Relaxed surfaces of ZnMnSi2O6 (P21/c)

Miller indices refer to the conventional cell with roughly a = 9.8 Å, b = 9.0 Å, c = 5.3 Å, beta = 109.0°. A slab's termination, or an adsorbate's site, needn't be the most stable one. Unless it was free, the lattice is the bulk crystal's, which may come from another functional.

A (010) slab (8 Mn, 48 O, 16 Si and 8 Zn atoms), relaxed in r2SCAN:
80
Lattice="5.2835 0 0 -2.0129 9.2334 0 0 0 32.2866" pbc="T T F"
O 3.606 1.067 7.195
Mn 2.19 2.335 7.346
O 0.702 3.537 7.258
Si 4.093 0.357 8.541
Si 0.104 4.223 8.567
O 0.007 5.841 8.62
O 2.168 7.97 8.577
Zn 3.724 6.907 8.796
O 3.832 3.688 8.967
O 0.3 0.915 9.066
O 2.944 0.868 9.644
O 1.183 3.717 9.761
Si 2.73 4.146 10.143
Si 1.456 0.426 10.155
O 2.759 5.77 10.226
Zn 1.081 6.924 10.193
O -0.609 8.035 10.229
Mn -0.433 2.362 11.527
O 3.153 3.423 11.508
O 1.162 1.142 11.561
O 0.112 5.802 11.748
O 2.032 8.102 11.657
Mn 3.699 6.906 11.834
Zn 2.191 2.298 12.968
O 3.904 1.213 13.093
O 0.511 3.451 13.101
Si 0.526 5.077 13.112
Si 1.925 8.824 13.08
O 2.041 5.565 13.561
O 3.286 8.278 13.85
O 0.64 8.268 13.939
O -0.606 5.571 14.23
O 1.289 1.223 14.663
O 3.158 3.446 14.693
Si 3.167 5.07 14.676
Si -0.712 8.836 14.698
Zn -0.432 2.311 14.786
O 2.75 5.797 16.044
Mn 1.036 6.905 16.036
O 3.896 1.077 16.14
O -0.625 8.156 16.147
O 0.521 3.436 16.244
Mn 2.234 2.327 16.25
Zn 3.703 6.921 17.5
Si 3.982 0.397 17.589
Si 0.104 4.163 17.611
O 0.113 5.787 17.594
O 1.982 8.009 17.624
O 3.877 3.661 18.058
O 2.63 0.965 18.349
O -0.015 0.954 18.438
O 1.229 3.668 18.727
Si 1.346 0.409 19.208
Si 2.744 4.155 19.176
O 2.76 5.782 19.186
O -0.633 8.02 19.194
Zn 1.08 6.935 19.318
Mn -0.428 2.327 20.452
O 3.159 3.43 20.54
O 1.239 1.13 20.631
O 2.109 8.091 20.726
O 0.118 5.81 20.779
Mn 3.704 6.871 20.76
O 3.88 1.198 22.058
Zn 2.19 2.309 22.094
O 0.512 3.462 22.061
Si 0.542 5.087 22.144
Si 1.815 8.807 22.132
O 2.088 5.515 22.526
O 0.327 8.366 22.643
O 2.971 8.319 23.222
O -0.561 5.545 23.32
Zn -0.453 2.325 23.491
O 1.104 1.263 23.711
O 3.265 3.392 23.668
Si 3.167 5.01 23.721
Si -0.822 8.877 23.746
Mn 1.081 6.898 24.94
O 2.57 5.697 25.029
O -0.334 8.167 25.092

A (010) slab (8 Mn, 48 O, 16 Si and 8 Zn atoms), relaxed in r2SCAN with the first 42 atoms held:
80
Lattice="5.2835 0 0 -2.0129 9.2334 0 0 0 32.1529" pbc="T T F"
O 3.308 8.272 11.503
O 0.666 8.272 11.643
O -0.607 5.568 11.908
O 1.298 1.222 12.356
O 3.157 3.448 12.374
Si 3.163 5.072 12.352
Si -0.706 8.835 12.375
Zn -0.423 2.313 12.473
O 2.746 5.796 13.721
Mn 1.032 6.906 13.709
O 3.908 1.085 13.828
O -0.637 8.148 13.821
Mn 2.239 2.327 13.94
O 0.524 3.437 13.928
Zn 3.693 6.921 15.177
Si 3.976 0.399 15.275
Si 0.108 4.161 15.297
O 0.114 5.785 15.275
O 1.972 8.012 15.293
O 3.878 3.665 15.741
O 2.604 0.962 16.006
O -0.037 0.962 16.147
O 1.236 3.665 16.412
Si 1.334 0.399 16.878
Si 2.749 4.161 16.856
O 2.755 5.785 16.878
O -0.669 8.012 16.86
Zn 1.052 6.921 16.976
Mn -0.403 2.327 18.213
O 3.166 3.437 18.225
O 1.266 1.085 18.325
O 2.005 8.148 18.332
O 0.104 5.796 18.432
Mn 3.674 6.906 18.444
Zn 2.219 2.313 19.68
O 3.94 1.222 19.797
O 0.515 3.448 19.779
Si 0.521 5.072 19.801
Si 1.936 8.835 19.778
O 2.034 5.568 20.245
O 3.308 8.272 20.51
O 0.666 8.272 20.65
O 2.248 9.209 7.248
O 1.8 5.773 7.368
O -0.161 3.757 7.558
Zn 1.031 7.643 7.633
O -0.884 7.511 7.842
Mn 3.75 5.388 8.049
Si 1.133 4.517 8.189
Si -1.896 8.707 8.302
Mn 4.39 2.043 8.469
O 2.38 3.626 8.742
O 0.797 0.786 8.976
O 0.264 5.375 9.389
O 2.235 7.948 9.351
O 3.659 1.109 10.363
Zn 1.867 2.015 10.374
Si 1.944 8.772 10.752
O 0.435 3.279 10.89
Si 0.522 4.891 10.933
O 1.981 5.507 11.292
O -0.66 5.507 20.861
Si 3.164 4.891 21.22
O 3.076 3.279 21.264
Si -0.698 8.773 21.401
O 1.017 1.109 21.788
Zn 4.507 2.014 21.779
O 2.906 5.376 22.764
O -0.407 7.949 22.803
O 3.438 0.787 23.177
O -0.262 3.628 23.413
Mn 1.745 2.044 23.686
Si 0.745 8.709 23.852
Si 3.775 4.519 23.965
Mn 1.108 5.389 24.104
O 1.756 7.513 24.314
Zn -1.612 7.645 24.52
O 2.481 3.758 24.595
O -0.843 5.776 24.785
O -0.395 9.213 24.904

A (110) slab (8 Mn, 48 O, 16 Si and 8 Zn atoms), relaxed in r2SCAN with the first 30 atoms held:
80
Lattice="5.2835 0 0 -2.0129 12.8987 0 0 0 26.7784" pbc="T T F"
O 0.592 11.966 11.056
O 3.233 12.064 11.156
O -0.607 5.792 11.353
Mn 4.881 1.585 11.682
Mn 1.032 8.008 11.708
O 0.515 3.481 12.02
Si 3.163 5.747 12.017
O 1.972 9.905 12.07
Si -0.678 12.172 12.073
O 2.746 7.221 12.492
O 1.266 0.775 12.629
Zn 2.219 2.6 12.742
Zn 3.693 9.043 12.748
O 3.157 4.6 13.167
O -0.669 10.999 13.191
O 3.94 1.9 13.587
O 0.114 8.298 13.612
Zn -0.423 3.856 14.03
Zn 1.052 10.299 14.036
O 2.005 12.124 14.15
O 0.524 5.677 14.287
Si 3.949 0.727 14.705
O 1.298 2.994 14.709
Si 0.108 7.151 14.761
O 2.755 9.417 14.759
Mn 2.239 4.891 15.071
Mn -1.61 11.313 15.097
O 3.878 7.106 15.426
O 0.037 0.835 15.622
O 2.679 0.933 15.723
O 0.41 2.192 7.096
O 2.099 8.652 7.102
O 1.952 5.833 7.646
O -1.56 12.253 7.584
Zn 1.092 3.866 7.733
Zn 2.853 10.315 7.704
Si 0.271 0.921 8.04
Si 2.006 7.411 8.085
O 2.786 3.276 8.509
O -0.72 9.75 8.451
Mn 0.034 11.625 8.802
O 4.134 0.956 8.891
Mn 3.516 5.129 8.882
O 3.444 7.363 9.013
O 1.532 1.001 9.189
O 0.794 7.627 9.217
Si 2.903 1.925 9.366
O 0.058 4.287 9.405
Si -0.628 8.445 9.376
O 1.825 10.662 9.372
O 3.157 2.25 10.93
Si 0.519 4.661 10.894
O 2.053 5.307 10.852
O -0.65 8.839 10.943
Si 1.962 11.059 10.917
O 3.921 4.06 15.836
O 0.113 10.649 15.848
Si 1.308 1.84 15.862
O 1.217 7.591 15.926
Si 2.751 8.238 15.884
O 1.446 2.237 17.407
Si 3.898 4.454 17.402
O 3.213 8.611 17.373
Si 0.368 10.974 17.413
O 2.477 5.272 17.561
O 1.739 11.897 17.589
O -0.173 5.536 17.766
Mn -0.245 7.77 17.896
O -0.862 11.943 17.888
Mn 3.236 1.274 17.976
O 3.99 3.149 18.327
O 0.485 9.623 18.27
Si 1.265 5.488 18.694
Si 3 11.978 18.739
Zn 2.179 9.033 19.045
Zn 0.417 2.584 19.075
O 1.319 7.066 19.132
O 4.831 0.646 19.194
O 1.172 4.247 19.677
O 2.861 10.706 19.682

A (120) slab (12 Mn, 72 O, 24 Si and 12 Zn atoms), relaxed in r2SCAN with the first 68 atoms held:
120
Lattice="5.2835 0 0 1.2577 20.5461 0 0 0 29.5126" pbc="T T F"
O 4.507 14.701 11.427
O 3.94 1.742 11.493
Mn 1.032 8.131 11.625
Si 6.02 15.342 11.609
Si 1.963 11.267 11.837
Mn 1.661 18.505 11.833
O 3.157 4.438 11.941
O 2.746 7.138 12.123
Si 3.949 0.277 12.187
O 5.875 12.094 12.248
O 3.375 17.502 12.309
O 3.233 12.155 12.374
Zn 4.861 3.46 12.527
O 1.972 9.819 12.564
O 1.298 2.428 12.901
Zn 3.693 8.787 12.938
O 0.037 0.092 13.091
O 2.679 0.154 13.217
O 1.153 15.291 13.156
O 0.524 5.109 13.343
Si 4.605 11.97 13.279
O 5.397 7.809 13.524
Si 1.307 0.98 13.628
Mn 2.868 14.288 13.632
Mn 2.239 4.116 13.84
Si 3.792 17.452 13.856
O 4.614 10.505 13.972
O 5.305 18.092 14.038
O 3.908 2.951 14.284
Si 5.391 6.36 14.256
O 4.536 13.221 14.277
O 3.786 15.982 14.548
Zn 1.052 9.576 14.555
O 2.663 18.386 14.64
O 3.878 6.108 14.872
O 2.755 8.512 14.964
Zn 5.49 14.918 14.958
O 1.376 0.997 15.229
O 2.005 11.273 15.235
Si 1.15 18.135 15.257
O 1.236 6.402 15.475
O 1.927 13.989 15.541
Si 2.749 7.043 15.656
Mn 4.302 20.378 15.673
Si 3.976 2.968 15.885
Mn 3.674 10.206 15.88
O 1.144 16.685 15.989
Si 1.936 12.524 16.234
O 6.017 19.385 16.17
O 2.604 3.795 16.295
O 5.246 3.856 16.422
O 5.388 9.203 16.356
O 3.985 1.52 16.612
Zn 2.848 15.707 16.575
O 4.569 14.676 16.949
Zn 0.423 0.488 16.985
O 3.308 12.339 17.139
O 3.166 6.992 17.204
Si 1.334 3.671 17.326
O 5.95 12.401 17.265
O 3.795 17.356 17.39
O 3.384 20.057 17.572
Mn 4.881 5.989 17.68
Si 4.578 13.227 17.676
Si 5.805 9.153 17.904
Mn 5.509 16.364 17.888
O 1.343 2.206 18.02
O 2.034 9.793 18.085
O 2.267 7.52 7.174
O 2.206 10.304 7.53
Mn 3.724 6.477 7.866
Si 2.177 8.821 8.107
O 5.189 5.301 8.371
Zn 2.96 11.647 8.612
O 3.563 8.508 9.035
O 4.696 10.919 9.098
O 0.92 8.658 9.225
O 3.777 13.506 9.221
Si 4.791 9.407 9.628
O 3.504 16.284 9.554
Si 0.559 5.175 9.813
O 2.123 5.819 9.936
Mn 5.447 12.552 9.997
Si 3.387 14.8 10.125
O 1.878 11.409 10.253
O 0.698 3.71 10.525
Zn 4.36 17.614 10.594
O 1.849 14.478 10.731
O 4.788 6.11 10.756
Zn 2.297 2.819 11.113
O 6.06 16.868 11.074
Si 3.211 5.915 11.192
O 4.725 9.321 11.242
O 5.277 19.517 11.209
O 1.264 4.977 18.304
O 1.817 15.174 18.271
Si 3.33 18.58 18.32
Zn 2.987 1.13 18.4
O 0.481 7.626 18.439
O 4.692 10.016 18.782
O 1.753 18.385 18.756
Zn 2.181 6.881 18.918
O 4.586 0.238 18.988
O 4.663 13.085 19.259
Si 3.154 9.695 19.387
Mn 1.094 11.942 19.515
O 4.418 18.675 19.577
Si 5.982 19.319 19.7
Si 1.75 15.087 19.885
O 3.037 8.21 19.958
O 2.764 10.988 20.292
O 5.621 15.836 20.288
O 1.846 13.575 20.414
O 2.978 15.986 20.478
Zn 3.582 12.847 20.9
O 1.352 19.193 21.142
Si 4.364 15.673 21.406
Mn 2.818 18.018 21.646
O 4.335 14.19 21.983
O 4.275 16.974 22.339

A (10-1) slab (8 Mn, 48 O, 16 Si and 8 Zn atoms), relaxed in r2SCAN with the first 28 atoms held:
80
Lattice="9.0067 0 0 0 9.4502 0 0 0 25.0809" pbc="T T F"
O 7.09 7.258 10.657
O 2.322 2.635 11.082
Mn 4.388 4.048 11.148
Zn 7.654 4.038 11.17
Zn 1.352 8.789 11.329
O 6.685 0.741 11.418
Mn 4.619 8.779 11.352
O 1.917 5.568 11.842
Si 7.534 7.096 12.241
O 5.972 3.168 12.302
Si 1.45 2.356 12.442
O 0.003 3.042 12.363
O 3.053 7.879 12.488
O 8.903 7.892 12.494
Si 5.953 1.583 12.639
O 4.4 5.497 12.586
O 7.556 5.51 12.593
O 4.507 0.897 12.718
O 1.468 0.771 12.779
Si 3.031 6.293 12.839
O 6.42 7.821 13.238
O 2.181 3.198 13.663
Mn 0.116 4.61 13.729
Zn 5.856 4.6 13.751
Mn 8.891 9.341 13.933
Zn 3.151 9.351 13.911
O 6.825 1.303 13.999
O 2.587 6.131 14.424
O 4.309 1.093 7.198
O 4.438 5.738 7.325
O 6.245 2.948 7.512
Zn 5.948 4.73 7.574
O 2.592 7.613 7.831
Zn 3.088 9.349 7.777
Si 5.334 1.819 8.172
O 7.084 6.451 8.249
Si 3.605 6.521 8.413
O 1.902 1.844 8.565
O 6.296 0.665 8.87
Mn 0.439 3.079 8.865
Mn 8.555 7.741 8.878
O 2.819 5.422 9.399
O 4.384 2.408 9.514
O 4.732 7.211 9.526
Si 6.18 6.402 9.591
O 8.726 0.053 9.814
Si 2.902 1.723 9.813
O 7.837 2.55 9.876
O 0.265 4.776 9.901
Si 7.447 1 9.977
O 5.974 4.889 10.083
O 1.072 7.286 10.075
O 3.055 0.169 10.226
Si 1.474 5.759 10.276
Si 5.977 7.63 14.805
O 7.558 3.77 14.855
O 5.575 6.103 15.006
O 1.47 8.5 14.998
Si 2.944 2.939 15.103
O 3.334 1.389 15.205
O 4.769 8.613 15.18
Si 7.406 2.216 15.268
O 4.222 3.886 15.267
Si 1.676 6.987 15.49
O 8.888 1.53 15.567
O 0.229 6.178 15.555
O 7.323 7.968 15.682
Mn 4.943 0.859 16.216
O 1.793 3.273 16.211
Mn 4.051 5.648 16.203
O 6.406 2.095 16.516
Si 8.108 6.868 16.668
O 2.58 6.938 16.831
Si 0.83 2.12 16.909
O 7.095 5.776 17.25
Zn 7.591 4.04 17.304
Zn 1.445 8.659 17.507
O 1.742 0.991 17.569
O 8.941 7.651 17.756
O 8.813 2.846 17.883
